Relaxed point defects in Ca6Si2O (P21/c)

Each is one defect in a periodic cell, named by the atoms that it adds and removes. Nearby atoms may have rearranged, and its site needn't be the most stable one. Unless it was free, the lattice is the bulk crystal's, which may come from another functional.

One interstitial C atom (CCa36O6Si12, atomic moments summing to 0.6 μB), relaxed in r2SCAN:
55
Lattice="6.7694 6.8818 -0.0024 6.7825 0 9.6078 6.7563 -6.8818 -9.6127" pbc="T T T"
Si 10.055 -0.351 -7.283
Ca 13.072 0.021 -7.287
Si 6.816 -3.75 -7.245
Ca 10.682 -3.531 -7.232
Ca 8.265 -2.063 -5.236
Ca 8.788 1.481 -5.161
Ca 8.732 -5.39 -5.144
O 10.181 -3.495 -4.855
Ca 11.523 -1.511 -4.539
Ca 12.069 2.028 -4.507
Ca 12.094 -4.845 -4.425
Ca 9.712 -3.536 -2.479
Si 6.754 -3.22 -2.472
Si 10.239 0.308 -2.464
Si 16.952 0.255 -2.456
Ca 9.733 3.42 -2.473
Si 13.496 -3.168 -2.404
Ca 7.239 -0.149 -2.38
Ca 13.94 -0.067 -2.386
Ca 11.573 -1.35 -0.362
Ca 18.351 -1.345 -0.398
Ca 12.194 2.013 -0.363
Ca 12.192 -4.901 -0.329
Ca 5.431 1.937 -0.293
Ca 4.725 -1.18 -0.203
O 6.851 -0.02 -0.061
O 13.533 0.013 -0.027
Ca 8.076 -1.987 0.332
Ca 14.858 -1.944 0.313
Ca 1.921 1.358 0.334
Ca 8.719 1.351 0.278
Ca 15.474 1.394 0.301
Ca 8.05 4.852 0.3
C 4.057 0.926 1.447
Ca 13.117 0.12 2.331
Ca 6.239 0.161 2.315
Ca 10.616 -3.311 2.412
Si 3.16 -0.406 2.406
Si 10.147 -0.247 2.378
Si 6.904 3.199 2.443
Si 13.581 3.173 2.422
Ca 10.568 3.415 2.447
Ca 8.25 -2.009 4.425
Ca 8.755 1.479 4.44
Ca 8.278 4.894 4.446
O 10.173 -3.426 4.765
O 10.167 3.415 4.802
Ca 11.57 -1.492 5.097
Ca 12.088 1.994 5.146
Ca 11.576 5.33 5.12
Si 10.17 0.247 7.125
Ca 9.699 3.316 7.096
Ca 7.213 -0.101 7.244
Si 13.48 3.707 7.184
O 13.498 6.847 9.578

One interstitial C atom (CCa36O6Si12, charge -2), relaxed in r2SCAN:
55
Lattice="6.7694 6.8818 -0.0024 6.7825 0 9.6078 6.7563 -6.8818 -9.6127" pbc="T T T"
Ca 10.631 -3.313 -7.26
Ca 13.125 0.117 -7.283
Si 6.734 -3.655 -7.13
Si 10.122 -0.132 -7.147
Ca 8.782 -5.38 -5.132
Ca 8.26 -2.021 -5.14
Ca 8.718 1.527 -5.053
O 10.135 -3.427 -4.801
O 10.146 3.439 -4.808
Ca 12.059 -4.846 -4.507
Ca 11.518 -1.482 -4.503
Ca 12.045 2.003 -4.507
Ca 9.75 -3.516 -2.453
Si 6.725 -3.201 -2.421
Si 13.392 -3.155 -2.446
Ca 13.973 -0.09 -2.351
Si 10.181 0.254 -2.374
Si 16.971 0.304 -2.441
Ca 9.767 3.422 -2.449
Ca 7.162 -0.072 -2.349
Ca 18.275 -1.463 -0.358
Ca 12.172 -4.961 -0.337
Ca 4.854 -1.396 -0.319
Ca 11.654 -1.43 -0.316
Ca 12.154 1.953 -0.328
Ca 5.334 2.056 -0.34
O 6.778 -0.039 0.003
O 13.529 0.032 -0.012
C 3.384 3.438 -0.003
O 6.767 6.879 -0.004
Ca 14.974 -2.06 0.334
Ca 8.154 -1.959 0.32
Ca 8.653 1.425 0.309
Ca 15.451 1.391 0.312
Ca 8.133 4.957 0.329
Ca 2.034 1.458 0.351
Ca 6.335 0.085 2.342
Ca 13.145 0.067 2.34
Ca 10.538 -3.427 2.442
Si 3.336 -0.312 2.434
Si 10.124 -0.259 2.367
Si 6.918 3.151 2.439
Si 13.582 3.198 2.412
Ca 10.556 3.509 2.44
Ca 8.261 -2.008 4.498
Ca 8.788 1.477 4.494
Ca 8.249 4.84 4.497
O 10.173 3.42 4.787
Ca 11.588 -1.532 5.043
Ca 12.048 2.016 5.129
Ca 11.525 5.374 5.122
Si 10.187 0.128 7.138
Si 13.571 3.648 7.121
Ca 9.678 3.309 7.248
Ca 7.183 -0.122 7.274

One interstitial C atom (CCa36O6Si12, charge -1, atomic moments summing to 0.3 μB), relaxed in r2SCAN:
55
Lattice="6.7694 6.8818 -0.0024 6.7825 0 9.6078 6.7563 -6.8818 -9.6127" pbc="T T T"
Ca 13.078 0.044 -7.282
Si 6.755 -3.668 -7.22
Ca 10.801 -3.311 -7.202
Si 10.094 -0.219 -7.218
Ca 8.998 -5.405 -5.459
Ca 8.245 -2.044 -5.194
Ca 8.784 1.502 -5.132
O 10.17 -3.339 -4.799
Ca 12.09 -4.779 -4.547
Ca 12.156 2.075 -4.529
Ca 11.49 -1.423 -4.418
Ca 9.661 -3.56 -2.498
Si 13.493 -3.119 -2.453
Si 17.024 0.338 -2.501
Ca 9.74 3.384 -2.509
Si 6.655 -3.141 -2.359
Ca 14.066 -0.034 -2.421
Si 10.191 0.348 -2.367
Ca 7.169 -0.041 -2.344
Ca 11.635 -1.398 -0.373
Ca 18.337 -1.329 -0.443
Ca 12.23 -4.872 -0.345
Ca 4.839 -1.363 -0.329
Ca 12.203 1.913 -0.347
Ca 5.369 1.996 -0.167
O 6.746 0.009 0.01
O 13.587 0.003 -0.043
O 20.242 0.012 -0.027
Ca 14.935 -1.983 0.31
Ca 15.492 1.416 0.318
Ca 8.062 4.943 0.272
Ca 8.099 -1.937 0.354
Ca 8.65 1.373 0.364
Ca 2.08 1.396 0.526
C 3.899 1.186 2.241
Si 3.203 -0.598 2.318
Ca 13.155 0.069 2.333
Ca 10.579 -3.35 2.415
Si 10.173 -0.25 2.372
Ca 6.136 0.172 2.384
Si 7.068 3.167 2.384
Si 13.584 3.152 2.397
Ca 10.569 3.443 2.497
Ca 8.222 -2.025 4.428
Ca 8.787 1.462 4.45
Ca 8.246 4.834 4.499
O 10.172 -3.426 4.773
O 10.179 3.378 4.867
Ca 11.56 -1.487 5.091
Ca 12.1 2.018 5.144
Ca 11.534 5.359 5.131
Si 10.216 0.214 7.202
Ca 9.717 3.259 7.188
Si 13.529 3.67 7.204
Ca 7.222 -0.034 7.262

One interstitial C atom (CCa36O6Si12, charge +1, atomic moments summing to 0.3 μB), loosely relaxed in r2SCAN:
55
Lattice="6.7694 6.8818 -0.0024 6.7825 0 9.6078 6.7563 -6.8818 -9.6127" pbc="T T T"
Si 10.063 -0.362 -7.283
Ca 13.062 0.031 -7.298
Si 6.833 -3.769 -7.246
Ca 10.683 -3.518 -7.215
Ca 8.252 -2.063 -5.238
Ca 8.802 1.475 -5.178
Ca 8.748 -5.384 -5.144
O 10.173 -3.493 -4.835
Ca 11.503 -1.509 -4.524
Ca 12.069 2.05 -4.503
Ca 12.102 -4.827 -4.409
Ca 9.684 -3.546 -2.458
Si 10.264 0.334 -2.454
Si 16.946 0.253 -2.481
Ca 9.732 3.413 -2.497
Si 6.718 -3.189 -2.443
Si 13.512 -3.155 -2.403
Ca 7.263 -0.127 -2.388
Ca 13.939 -0.062 -2.376
Ca 11.573 -1.353 -0.371
Ca 18.337 -1.325 -0.419
Ca 12.19 2.006 -0.359
Ca 12.19 -4.896 -0.346
Ca 4.785 -1.214 -0.253
Ca 5.44 1.926 -0.292
O 6.861 -0.03 -0.064
O 13.525 0.023 -0.023
O 20.25 -0.029 -0.045
Ca 8.092 -2 0.332
Ca 14.834 -1.933 0.331
Ca 8.708 1.348 0.295
Ca 1.919 1.361 0.326
Ca 15.472 1.395 0.31
Ca 8.026 4.864 0.284
C 4.05 0.896 1.449
Ca 6.246 0.137 2.314
Ca 13.108 0.123 2.335
Ca 10.634 -3.304 2.409
Si 3.163 -0.427 2.383
Si 10.144 -0.238 2.374
Si 6.903 3.192 2.43
Si 13.568 3.175 2.417
Ca 10.578 3.391 2.455
Ca 8.247 -2.014 4.408
Ca 8.759 1.47 4.45
Ca 8.256 4.857 4.47
O 10.172 -3.419 4.758
O 10.167 3.416 4.794
Ca 11.557 -1.476 5.108
Ca 11.59 5.314 5.129
Ca 12.091 1.998 5.151
Ca 9.699 3.317 7.088
Ca 7.208 -0.097 7.238
Si 10.168 0.259 7.158
Si 13.491 3.711 7.201

One interstitial Be atom (BeCa36O6Si12, charge +2), loosely relaxed in r2SCAN:
55
Lattice="6.7694 6.8818 -0.0024 6.7825 0 9.6078 6.7563 -6.8818 -9.6127" pbc="T T T"
O 13.528 -0.002 -9.583
Ca 12.976 0.239 -7.283
Si 6.825 -3.636 -7.219
Si 10.081 -0.086 -7.207
Ca 10.352 -2.933 -7.112
Ca 8.802 -5.36 -5.231
Ca 8.775 1.507 -5.093
Ca 8.113 -2.027 -5.028
O 3.378 -3.415 -4.771
O 10.077 -3.349 -4.785
Ca 12.044 -4.843 -4.475
Ca 12.052 2.073 -4.483
Ca 11.466 -1.441 -4.404
Ca 9.713 -3.589 -2.482
Si 13.495 -3.154 -2.478
Si 6.716 -3.192 -2.422
Ca 7.224 -0.083 -2.384
Ca 14.002 -0.052 -2.432
Si 10.22 0.342 -2.384
Si 16.98 0.266 -2.438
Ca 9.749 3.395 -2.416
Ca 12.184 -4.869 -0.368
Ca 11.607 -1.37 -0.365
Ca 18.365 -1.379 -0.384
Ca 5.427 1.927 -0.423
Ca 12.204 1.941 -0.358
Ca 4.893 -1.399 -0.347
O 6.859 -0.083 -0.082
O 13.552 0.009 -0.043
Ca 8.203 -2.035 0.144
Ca 14.834 -1.952 0.213
Ca 8.705 1.352 0.281
Ca 15.48 1.395 0.284
Ca 1.969 1.398 0.362
Ca 8.029 4.867 0.354
Ca 6.715 -0.309 2.322
Ca 13.165 0.081 2.348
Be 4.624 1.445 2.272
Ca 10.542 -3.341 2.43
Si 3.463 -0.375 2.359
Si 10.127 -0.229 2.384
Si 6.459 2.899 2.374
Si 13.653 3.247 2.382
Ca 10.719 3.367 2.457
Ca 8.138 4.729 4.397
Ca 8.809 1.421 4.518
Ca 8.252 -2.096 4.592
O 10.133 3.417 4.754
Ca 11.499 -1.446 5.112
Ca 11.523 5.39 5.116
Ca 12.096 2.025 5.178
Ca 9.704 3.371 7.115
Si 10.213 0.29 7.233
Si 13.522 3.717 7.211
Ca 7.215 -0.067 7.275

One interstitial Be atom (BeCa36O6Si12, atomic moments summing to 0.7 μB), relaxed in r2SCAN:
55
Lattice="6.7694 6.8818 -0.0024 6.7825 0 9.6078 6.7563 -6.8818 -9.6127" pbc="T T T"
Ca 13.314 0.544 -7.327
Ca 10.268 -3.682 -7.155
Be 12.39 -1.97 -7.163
Si 10.43 -0.516 -7.211
Ca 8.863 1.401 -5.187
Ca 8.215 -2.063 -5.064
Ca 8.81 -5.481 -4.92
O 10.124 3.414 -4.811
O 10.064 -3.512 -4.743
Ca 12.093 -4.796 -4.515
Ca 11.501 -1.477 -4.47
Ca 12.065 2.052 -4.44
Si 13.518 -3.147 -2.478
Ca 9.671 -3.526 -2.419
Si 6.672 -3.129 -2.414
Ca 7.17 -0.034 -2.366
Si 10.182 0.27 -2.382
Si 16.947 0.27 -2.351
Ca 9.664 3.34 -2.441
Ca 13.957 -0.111 -2.349
Ca 12.192 -4.873 -0.459
Ca 4.794 -1.353 -0.418
Ca 11.617 -1.409 -0.345
Ca 18.413 -1.356 -0.321
Ca 5.42 2.022 -0.289
Ca 12.218 1.97 -0.326
O 13.594 -6.73 -0.121
O 6.747 -0.014 -0.023
O 13.569 -0.012 -0.002
Ca 2.011 1.368 0.037
Ca 14.946 -1.982 0.248
Ca 8.091 -1.992 0.279
Ca 8.688 1.383 0.332
Ca 15.551 1.296 0.387
Ca 8.001 4.933 0.458
Ca 6.335 0.017 2.341
Ca 13.044 -0.033 2.335
Si 13.506 -3.425 2.391
Ca 10.559 -3.289 2.42
Si 10.057 -0.285 2.37
Si 3.289 -0.179 2.361
Si 6.728 2.974 2.422
Si 13.659 3.072 2.395
Ca 10.66 3.57 2.419
Ca 8.097 4.845 4.331
Ca 8.214 -2.083 4.461
Ca 8.805 1.489 4.453
O 10.172 3.48 4.724
Ca 11.519 -1.504 5.11
Ca 12.112 2.05 5.095
Ca 11.467 5.452 5.122
Si 10.245 0.319 7.118
Ca 9.775 3.434 7.076
Ca 7.226 -0.129 7.19
Si 13.467 3.721 7.189

One interstitial Be atom (BeCa36O6Si12, charge -2, atomic moments summing to 0.7 μB), relaxed in r2SCAN:
55
Lattice="6.7694 6.8818 -0.0024 6.7825 0 9.6078 6.7563 -6.8818 -9.6127" pbc="T T T"
Ca 12.882 0.291 -7.307
Si 6.776 -3.597 -7.228
Ca 10.178 -3.248 -7.199
Ca 8.767 -5.434 -5.153
Ca 8.126 -1.996 -5.051
Ca 8.757 1.494 -5.103
Ca 12.166 -4.713 -4.827
O 10.023 -3.438 -4.84
O 10.127 3.451 -4.777
Ca 11.439 -1.425 -4.662
Ca 12.043 2.107 -4.408
Ca 9.76 -3.565 -2.539
Si 13.458 -3.148 -2.532
Si 6.709 -3.118 -2.414
Ca 13.908 -0.101 -2.436
Si 10.167 0.287 -2.428
Si 16.908 0.259 -2.381
Ca 9.676 3.414 -2.399
Ca 7.1 0.021 -2.324
Ca 12.175 -4.845 -0.471
Ca 11.581 -1.373 -0.353
Ca 12.199 2.008 -0.353
Ca 4.813 -1.339 -0.312
Ca 18.327 -1.345 -0.238
O 13.497 -6.741 -0.068
O 13.488 0.037 -0.073
O 6.802 -0.048 -0.007
Ca 5.505 2.069 -0.001
Ca 8.141 -2.01 0.206
Ca 14.838 -1.916 0.202
Ca 8.818 1.279 0.304
Ca 1.94 1.365 0.269
Ca 15.446 1.409 0.263
Ca 8.032 4.916 0.459
Ca 13.158 0.082 2.329
Ca 10.551 -3.385 2.429
Si 10.165 -0.41 2.381
Si 3.467 -0.177 2.38
Si 16.579 -0.208 2.384
Ca 6.532 -0.142 2.359
Si 7.44 2.673 2.406
Si 13.6 3.224 2.376
Ca 10.572 3.51 2.448
Be 6.082 4.318 2.428
Ca 8.152 4.809 4.354
Ca 8.226 -2.081 4.513
Ca 8.933 1.391 4.52
O 10.237 3.464 4.821
Ca 11.496 -1.453 5.096
Ca 12.127 2.111 5.15
Ca 11.474 5.473 5.121
Ca 7.154 -0.08 7.231
Si 10.2 0.268 7.2
Ca 9.77 3.384 7.159
Si 13.463 3.701 7.265

One interstitial Be atom (BeCa36O6Si12, charge -4), relaxed in r2SCAN:
55
Lattice="6.7694 6.8818 -0.0024 6.7825 0 9.6078 6.7563 -6.8818 -9.6127" pbc="T T T"
Ca 12.896 0.216 -7.297
Si 6.775 -3.607 -7.222
Ca 10.131 -3.191 -7.215
Ca 8.778 -5.449 -5.176
Ca 8.745 1.494 -5.076
Ca 8.104 -2.011 -5.021
Ca 12.185 -4.629 -4.92
O 9.966 -3.441 -4.814
O 10.129 3.444 -4.765
Ca 11.422 -1.439 -4.671
Ca 12.055 2.098 -4.413
Ca 9.753 -3.596 -2.537
Si 13.451 -3.147 -2.529
Ca 13.897 -0.119 -2.454
Si 6.668 -3.082 -2.393
Si 16.9 0.243 -2.355
Si 10.165 0.287 -2.423
Ca 9.689 3.421 -2.394
Ca 7.076 0.053 -2.295
Ca 12.194 -4.845 -0.45
Ca 11.571 -1.383 -0.352
Ca 12.206 2.018 -0.353
Ca 4.801 -1.296 -0.302
Ca 18.335 -1.352 -0.235
O 13.517 -6.733 -0.087
O 13.47 0.032 -0.074
O 6.808 -0.042 0.014
Ca 5.551 2.166 0.066
Ca 8.121 -2.019 0.214
Ca 14.812 -1.943 0.176
Ca 8.855 1.26 0.317
Ca 1.957 1.353 0.277
Ca 15.44 1.385 0.259
Ca 8.01 4.897 0.461
Ca 13.163 0.058 2.328
Ca 10.542 -3.446 2.428
Si 10.16 -0.475 2.382
Si 3.462 -0.196 2.38
Si 16.557 -0.173 2.404
Ca 6.543 -0.082 2.361
Si 7.561 2.682 2.389
Si 13.622 3.193 2.377
Be 6.034 4.242 2.411
Ca 10.583 3.544 2.451
Ca 8.114 4.787 4.328
Ca 8.233 -2.08 4.492
Ca 8.974 1.385 4.504
O 10.279 3.472 4.834
Ca 11.492 -1.464 5.087
Ca 12.139 2.125 5.149
Ca 11.455 5.502 5.117
Ca 7.143 -0.035 7.211
Si 10.215 0.285 7.178
Ca 9.764 3.389 7.16
Si 13.477 3.717 7.237

One interstitial Be atom (BeCa36O6Si12, charge -3, atomic moments summing to 0.4 μB), relaxed in r2SCAN:
55
Lattice="6.7694 6.8818 -0.0024 6.7825 0 9.6078 6.7563 -6.8818 -9.6127" pbc="T T T"
Ca 12.895 0.225 -7.283
Si 6.765 -3.602 -7.222
Ca 10.179 -3.2 -7.221
Ca 8.779 -5.44 -5.167
Ca 8.751 1.496 -5.08
Ca 8.122 -2.006 -5.035
Ca 12.194 -4.658 -4.881
O 9.999 -3.437 -4.826
O 10.13 3.446 -4.773
Ca 11.421 -1.432 -4.651
Ca 12.051 2.099 -4.414
Ca 9.764 -3.583 -2.537
Si 13.458 -3.151 -2.525
Si 6.69 -3.103 -2.414
Ca 13.902 -0.108 -2.448
Si 10.165 0.292 -2.422
Si 16.9 0.262 -2.367
Ca 9.688 3.423 -2.396
Ca 7.074 0.04 -2.309
Ca 12.2 -4.837 -0.441
Ca 12.206 2.018 -0.351
Ca 11.575 -1.377 -0.349
Ca 4.809 -1.316 -0.296
Ca 18.327 -1.334 -0.244
O 13.509 -6.738 -0.079
O 13.476 0.037 -0.077
O 6.811 -0.051 0.002
Ca 5.549 2.146 0.043
Ca 8.126 -2.018 0.202
Ca 14.825 -1.931 0.185
Ca 1.951 1.348 0.276
Ca 8.834 1.264 0.301
Ca 15.439 1.401 0.255
Ca 7.989 4.878 0.439
Ca 13.162 0.072 2.328
Ca 10.541 -3.408 2.429
Si 10.165 -0.437 2.376
Si 3.468 -0.177 2.379
Si 16.568 -0.184 2.389
Ca 6.547 -0.113 2.365
Si 7.507 2.665 2.41
Si 13.601 3.213 2.378
Ca 10.552 3.532 2.445
Be 6.054 4.276 2.408
Ca 8.108 4.78 4.357
Ca 8.224 -2.087 4.514
Ca 8.962 1.376 4.525
O 10.256 3.464 4.831
Ca 11.496 -1.457 5.083
Ca 12.135 2.125 5.136
Ca 11.447 5.49 5.112
Ca 7.144 -0.047 7.219
Si 10.21 0.265 7.191
Ca 9.772 3.373 7.165
Si 13.48 3.706 7.233

One interstitial Be atom (BeCa36O6Si12, charge -1, atomic moments summing to 0.3 μB), relaxed in r2SCAN:
55
Lattice="6.7694 6.8818 -0.0024 6.7825 0 9.6078 6.7563 -6.8818 -9.6127" pbc="T T T"
Ca 12.875 0.336 -7.308
Si 6.773 -3.584 -7.233
Ca 10.298 -3.288 -7.204
Ca 8.762 -5.427 -5.161
Ca 8.154 -2.013 -5.086
Ca 8.768 1.483 -5.111
O 10.072 -3.447 -4.845
O 10.126 3.451 -4.778
Ca 12.145 -4.765 -4.698
Ca 11.443 -1.409 -4.622
Ca 12.047 2.113 -4.412
Ca 9.743 -3.548 -2.533
Si 13.49 -3.139 -2.513
Si 6.711 -3.14 -2.415
Ca 13.909 -0.072 -2.42
Si 10.175 0.291 -2.42
Si 16.906 0.275 -2.408
Ca 9.679 3.4 -2.402
Ca 7.118 -0.015 -2.348
Ca 12.186 -4.826 -0.468
Ca 11.592 -1.376 -0.351
Ca 4.818 -1.357 -0.316
Ca 18.337 -1.313 -0.276
Ca 12.189 2.001 -0.333
O 13.495 -6.735 -0.077
O 13.498 0.036 -0.064
Ca 5.499 2.031 -0.102
O 6.799 -0.055 -0.02
Ca 8.138 -2.018 0.204
Ca 14.864 -1.915 0.229
Ca 8.794 1.267 0.287
Ca 1.93 1.377 0.278
Ca 15.45 1.41 0.271
Ca 8.023 4.923 0.381
Ca 13.155 0.078 2.332
Ca 10.549 -3.344 2.435
Si 10.156 -0.357 2.383
Si 3.435 -0.199 2.376
Ca 6.501 -0.174 2.361
Si 16.622 -0.241 2.378
Si 7.29 2.652 2.429
Si 13.575 3.234 2.382
Ca 10.545 3.523 2.436
Be 6.153 4.403 2.433
Ca 8.146 4.814 4.433
Ca 8.219 -2.093 4.529
Ca 8.917 1.38 4.541
O 10.199 3.445 4.808
Ca 11.499 -1.453 5.101
Ca 12.126 2.109 5.125
Ca 11.464 5.446 5.113
Ca 7.153 -0.055 7.225
Si 10.189 0.266 7.212
Ca 9.788 3.372 7.162
Si 13.464 3.717 7.246

One interstitial Be atom (BeCa36O6Si12, charge +1, atomic moments summing to 0.4 μB), loosely relaxed in r2SCAN:
55
Lattice="6.7694 6.8818 -0.0024 6.7825 0 9.6078 6.7563 -6.8818 -9.6127" pbc="T T T"
Ca 13.331 0.591 -7.374
Be 12.34 -1.903 -7.153
Si 10.454 -0.503 -7.193
Ca 10.242 -3.701 -7.146
Ca 8.849 1.412 -5.196
Ca 8.221 -2.056 -5.055
Ca 8.783 -5.467 -4.91
O 10.064 -3.527 -4.732
Ca 12.048 -4.846 -4.475
Ca 12.04 2.04 -4.451
Ca 11.504 -1.533 -4.437
Si 13.527 -3.154 -2.497
Ca 9.652 -3.531 -2.402
Si 6.676 -3.153 -2.427
Ca 7.188 -0.04 -2.369
Si 16.921 0.242 -2.359
Si 10.201 0.261 -2.4
Ca 9.67 3.336 -2.444
Ca 13.939 -0.112 -2.326
Ca 12.189 -4.881 -0.483
Ca 4.802 -1.366 -0.429
Ca 11.613 -1.41 -0.336
Ca 18.433 -1.383 -0.334
Ca 5.396 1.989 -0.342
Ca 12.219 1.961 -0.325
O 6.747 0.007 -0.013
O 13.576 -0.023 0.011
Ca 2.01 1.386 0.02
Ca 14.95 -1.979 0.245
Ca 8.1 -1.985 0.297
Ca 8.692 1.397 0.327
Ca 15.554 1.296 0.4
Ca 8.038 4.961 0.465
Ca 6.312 0.025 2.336
Ca 13.047 -0.036 2.346
Si 13.522 -3.421 2.398
Ca 10.567 -3.283 2.419
Si 10.058 -0.266 2.37
Si 3.271 -0.178 2.375
Si 6.617 3.059 2.434
Si 13.667 3.079 2.392
Ca 10.694 3.554 2.417
Ca 8.168 4.85 4.32
Ca 8.227 -2.072 4.452
Ca 8.794 1.49 4.457
O 10.171 3.471 4.717
O 16.907 3.417 4.791
Ca 11.527 -1.507 5.116
Ca 12.121 2.04 5.098
Ca 11.492 5.429 5.127
Si 10.255 0.328 7.12
Ca 9.774 3.445 7.069
Ca 7.248 -0.138 7.185
Si 13.477 3.72 7.196
O 6.846 0.145 9.481

One interstitial Al atom (AlCa36O6Si12, charge +3), loosely relaxed in r2SCAN:
55
Lattice="6.7694 6.8818 -0.0024 6.7825 0 9.6078 6.7563 -6.8818 -9.6127" pbc="T T T"
Ca 13.145 -0.188 -7.357
Si 10.097 -0.165 -7.258
Al 6.895 -4.004 -7.238
Ca 10.642 -3.368 -7.188
Ca 8.253 -2.034 -5.18
Ca 8.94 -5.443 -5.105
O 10.233 -3.422 -4.863
Ca 8.865 1.395 -4.926
O 10.095 3.329 -4.718
Ca 12.189 -4.843 -4.508
Ca 11.54 -1.47 -4.53
Ca 12.095 2.065 -4.477
Ca 4.701 -1.575 -4.331
Ca 9.859 -3.406 -2.534
Si 6.821 -3.144 -2.487
Si 17.065 0.294 -2.502
Si 13.509 -3.129 -2.43
Ca 14.043 -0.137 -2.435
Si 10.171 0.164 -2.39
Ca 9.671 3.251 -2.388
Ca 7.18 -0.076 -2.277
Ca 18.41 -1.437 -0.478
Ca 12.244 2.008 -0.509
Ca 12.243 -4.993 -0.415
Ca 4.883 -1.448 -0.315
Ca 11.733 -1.395 -0.306
Ca 5.495 1.927 -0.279
O 13.659 0.161 -0.159
O 6.807 6.777 -0.079
O 6.853 -0.038 0.034
Ca 15.629 1.39 -0.03
Ca 8.212 -1.983 0.218
Ca 2.017 1.254 0.266
Ca 8.164 4.796 0.271
Ca 14.896 -1.879 0.38
Ca 8.832 1.266 0.421
Ca 13.477 0.637 2.168
Ca 10.274 -3.699 2.446
Si 10.494 -0.478 2.448
Si 3.323 -0.34 2.376
Ca 6.301 -0.058 2.358
Si 6.888 3.092 2.406
Ca 10.629 3.547 2.411
Si 13.583 3.466 2.377
Si 12.538 -1.909 2.631
Ca 8.9 1.386 4.438
Ca 8.309 4.765 4.441
Ca 8.253 -2.111 4.553
O 10.187 3.38 4.792
Ca 12.069 2.01 5.131
Ca 11.566 5.349 5.099
Ca 7.286 -0.156 7.214
Si 10.288 0.272 7.235
Ca 9.716 3.307 7.157
Si 13.502 3.627 7.172

One interstitial Al atom (AlCa36O6Si12, charge +1, atomic moments summing to 0.6 μB), loosely relaxed in r2SCAN:
55
Lattice="6.7694 6.8818 -0.0024 6.7825 0 9.6078 6.7563 -6.8818 -9.6127" pbc="T T T"
Ca 13.1 0.172 -7.274
Si 6.772 -3.621 -7.221
Si 10.122 -0.057 -7.202
Ca 10.589 -2.929 -7.079
Ca 8.847 -5.364 -5.256
Ca 8.163 -2.015 -5.093
Ca 8.793 1.519 -5.038
O 10.133 -3.233 -4.735
Ca 12.075 -4.755 -4.489
Ca 12.081 2.088 -4.542
Ca 11.47 -1.362 -4.341
Ca 9.719 -3.561 -2.479
Si 6.716 -3.173 -2.458
Si 17.017 0.311 -2.487
Si 13.536 -3.138 -2.408
Ca 7.144 -0.108 -2.386
Ca 14.043 -0.04 -2.426
Si 10.225 0.398 -2.363
Ca 9.856 3.499 -2.439
Ca 18.319 -1.268 -0.425
Ca 5.521 1.995 -0.358
Ca 12.253 1.98 -0.385
Ca 12.203 -4.841 -0.324
Ca 11.623 -1.351 -0.345
Ca 4.806 -1.287 -0.121
O 6.907 -0.079 -0.083
O 13.58 0.028 -0.036
O 20.249 0.007 -0.025
Ca 8.152 -2.063 0.104
Ca 8.755 1.338 0.165
Ca 14.841 -1.964 0.281
Ca 1.984 1.332 0.344
Ca 15.509 1.392 0.278
Ca 7.934 4.805 0.303
Ca 6.904 -0.197 2.308
Ca 13.177 0.148 2.343
Al 4.289 1.168 2.298
Si 9.708 6.034 2.33
Ca 10.508 -3.328 2.413
Si 10.148 -0.199 2.374
Si 6.738 2.873 2.393
Si 13.565 3.3 2.364
Ca 10.515 3.198 2.471
Ca 8.102 4.668 4.461
Ca 8.217 -2.115 4.599
Ca 8.824 1.4 4.608
O 10.166 -3.391 4.804
O 10.147 3.358 4.833
Ca 11.413 5.456 4.9
Ca 11.521 -1.428 5.041
Ca 12.115 2.077 5.168
Ca 9.762 3.375 7.142
Si 10.215 0.251 7.238
Si 13.593 3.685 7.189
Ca 7.159 -0.084 7.255

One interstitial Al atom (AlCa36O6Si12, charge -1), relaxed in r2SCAN:
55
Lattice="6.7694 6.8818 -0.0024 6.7825 0 9.6078 6.7563 -6.8818 -9.6127" pbc="T T T"
Si 6.899 -3.643 -7.248
Al 9.255 -0.885 -7.194
Ca 13.667 0.193 -7.244
Ca 10.213 -3.769 -7.127
Ca 8.066 -2.291 -4.928
Ca 11.317 -1.376 -4.917
Ca 8.881 -5.58 -4.835
O 10.109 -3.608 -4.703
Ca 12.063 2.062 -4.664
Ca 12.097 -4.786 -4.527
Si 10.162 0.249 -2.527
Ca 9.713 3.251 -2.505
Ca 9.793 -3.564 -2.392
Si 13.646 -3.431 -2.438
Si 6.66 -3.199 -2.389
Ca 13.745 -0.113 -2.426
Ca 7.166 -0.035 -2.395
Si 16.932 0.124 -2.327
Ca 11.402 -1.289 -0.393
Ca 4.802 -1.371 -0.341
Ca 5.412 1.993 -0.312
Ca 12.141 1.993 -0.293
Ca 12.188 -4.894 -0.155
O 13.323 -0.027 -0.136
O 0.082 -0.028 -0.044
O 6.749 0.017 -0.031
Ca 1.924 1.415 -0.002
Ca 14.643 -2.048 0.062
Ca 18.303 -1.272 0.097
Ca 8.069 4.866 0.177
Ca 8.02 -2.027 0.293
Ca 8.664 1.384 0.289
Ca 15.465 1.312 0.36
Si 3.336 -0.176 2.34
Ca 13.033 -0.085 2.286
Ca 6.39 0.136 2.344
Ca 10.64 -3.189 2.415
Si 10.004 -0.175 2.416
Si 17.716 0.828 2.353
Si 13.458 3.195 2.398
Si 6.679 3.276 2.369
Ca 10.443 3.533 2.409
Ca 15.6 1.469 4.343
Ca 8.168 -2.063 4.459
Ca 8.122 4.727 4.57
Ca 8.771 1.493 4.654
O 10.111 -3.34 4.808
O 10.142 3.483 4.771
Ca 12.056 2.053 5.014
Ca 11.49 5.434 4.966
Ca 11.421 -1.448 5.183
Si 13.475 3.654 7.142
Ca 6.97 -0.105 7.236
Si 10.258 0.373 7.201
Ca 9.964 3.578 7.163
